Relaxed structures from a DFT study of a vacancy of O next to a vacancy of Si in SiO2 (P3221)

They can include metastable forms, forms that only their symmetry keeps from distorting, and reference structures, such as a clean host or a free molecule. Many lattices were held, and may come from another functional. Learned potentials proposed many of the starting structures, and made any amorphous part.

A supercell with the defect (95 O and 47 Si atoms), relaxed in r2SCAN:
142
Lattice="-12.2981 4.2602 0 -2.4596 -12.7805 0 7.3788 4.2602 10.8321" pbc="T T T"
Si -6.072 -10.405 0.041
Si -10.979 -2.036 0.021
Si -6.051 -2.016 0.042
Si -8.759 2.102 0.262
Si -3.336 -6.262 0.355
O -11.987 -6.113 0.46
O -7.045 -6.111 0.563
O -9.492 -1.729 0.577
O -4.62 -10.141 0.691
O -4.727 -1.537 0.815
O -7.289 2.397 0.847
O -9.519 -6.988 0.933
O -2.361 -2.469 0.938
O 0.094 -1.783 0.865
O -2.163 -10.995 1.062
O -7.091 -2.527 1.165
O -4.67 1.933 1.163
O -4.569 -6.744 1.294
O -11.854 -2.488 1.299
O -2.036 -5.97 1.35
O -9.824 1.732 1.46
Si -10.95 -6.638 1.593
Si -3.575 -10.71 1.786
Si -6.086 -6.534 1.795
Si -8.534 -2.211 1.792
Si -3.669 -2.203 1.829
Si -6.109 1.995 1.86
Si -11.254 2.176 2.12
O -11.527 -7.948 2.327
Si -0.797 -6.585 2.31
O -9.105 -3.556 2.441
O -6.464 0.54 2.444
O -1.695 0.698 2.406
O -6.643 -7.893 2.469
O -4.238 -3.583 2.452
O -1.34 -8.07 2.68
O -10.744 -5.542 2.743
O -6.143 -5.348 2.892
O -3.42 -9.634 2.986
O -8.445 -1.082 2.951
O 1.159 -0.766 3.023
O -3.387 -1.196 3.057
O -6.037 3.076 3.05
O 0.498 -3.206 3.272
Si -9.913 -4.417 3.521
Si -7.538 -8.556 3.642
Si -5.228 -4.21 3.573
Si -7.463 0.027 3.599
Si -2.547 0.055 3.619
Si -9.985 4.448 3.595
Si -2.506 -8.519 3.705
O -0.186 -5.931 3.746
O -0.805 -2.796 3.867
O -3.363 -7.207 4.1
O -6.18 -3.084 4.222
O -8.364 1.237 4.176
O -8.517 -7.497 4.343
O -3.577 1.121 4.255
O 1.539 1.431 4.257
O -10.993 -3.598 4.353
O -8.881 -4.974 4.615
O -9.066 3.728 4.708
O -4.353 -4.868 4.762
O -6.521 -0.546 4.777
O -1.542 -0.446 4.789
O -4.081 3.634 4.766
Si 0.785 -6.507 5.016
O -1.832 -9.069 5.067
Si -3.711 -6.226 5.336
Si -1.033 -1.898 5.295
Si -8.476 2.363 5.329
Si -8.52 -6.305 5.424
Si -6.284 -2.006 5.428
Si -3.617 2.24 5.424
Si 1.303 2.336 5.571
O 2.131 -5.84 5.796
O -2.14 2.427 6.031
O -7.036 2.646 5.997
O -7.076 -6.086 6.082
O -2.437 -5.785 6.204
O -2.257 -2.524 6.198
O 0.306 -1.705 6.169
O -4.687 -7.03 6.338
O -0.13 -6.864 6.293
O -7.6 -2.302 6.309
O -4.904 -2.027 6.262
O 2.718 2.553 6.288
O 2.822 -2.433 6.476
O -4.633 1.791 6.601
O -7.089 6.13 6.612
O 0.303 1.674 6.655
Si -9.042 -1.966 6.971
Si -6.03 -6.684 7.146
Si -3.593 -2.378 7.147
Si -1.38 -6.456 7.214
Si 1.419 -2.227 7.233
Si -1.176 1.966 7.237
Si -6.111 2.07 7.195
Si 3.796 2.027 7.361
O 2.864 -7.613 7.733
O 0.927 -3.663 7.772
O -6.735 0.707 7.772
O -1.682 0.6 7.907
O -4.095 4.75 7.853
O -1.982 -7.728 7.986
O -3.887 -3.744 7.983
O 3.418 0.598 8.007
O 3.519 -5.09 8.148
O -5.783 -5.561 8.265
O -0.959 -5.394 8.34
O -3.453 -1.206 8.261
O -6.063 3.143 8.405
O -1.204 3.111 8.374
O 1.637 -1.23 8.496
O 3.856 3.129 8.537
Si -0.043 -4.224 8.928
Si -7.608 0.014 8.942
Si 2.284 -8.397 9.024
Si -4.944 -4.42 9.017
Si -2.635 -0.048 9.028
Si -5.07 4.245 9.038
Si -0.317 4.228 9.121
Si 2.571 -0.099 9.201
O -0.99 -3.021 9.43
O -5.998 -3.361 9.611
O -5.912 5.487 9.621
O -3.597 1.065 9.713
O 1.354 -7.347 9.808
O -6.619 -0.916 9.802
O 1.61 1.01 9.872
O 4.201 -3.145 10.03
O -1.296 5.156 10.013
O 0.768 3.52 10.076
O 5.846 3.76 10.057
O 0.834 -4.774 10.166
O -1.708 -0.641 10.217
O -4.209 3.581 10.23
O -4.215 -5.069 10.3
O 3.571 -0.683 10.346
Si -6.079 -2.146 10.666
Si -1.112 -2.054 10.715
Si 6.161 2.333 10.777
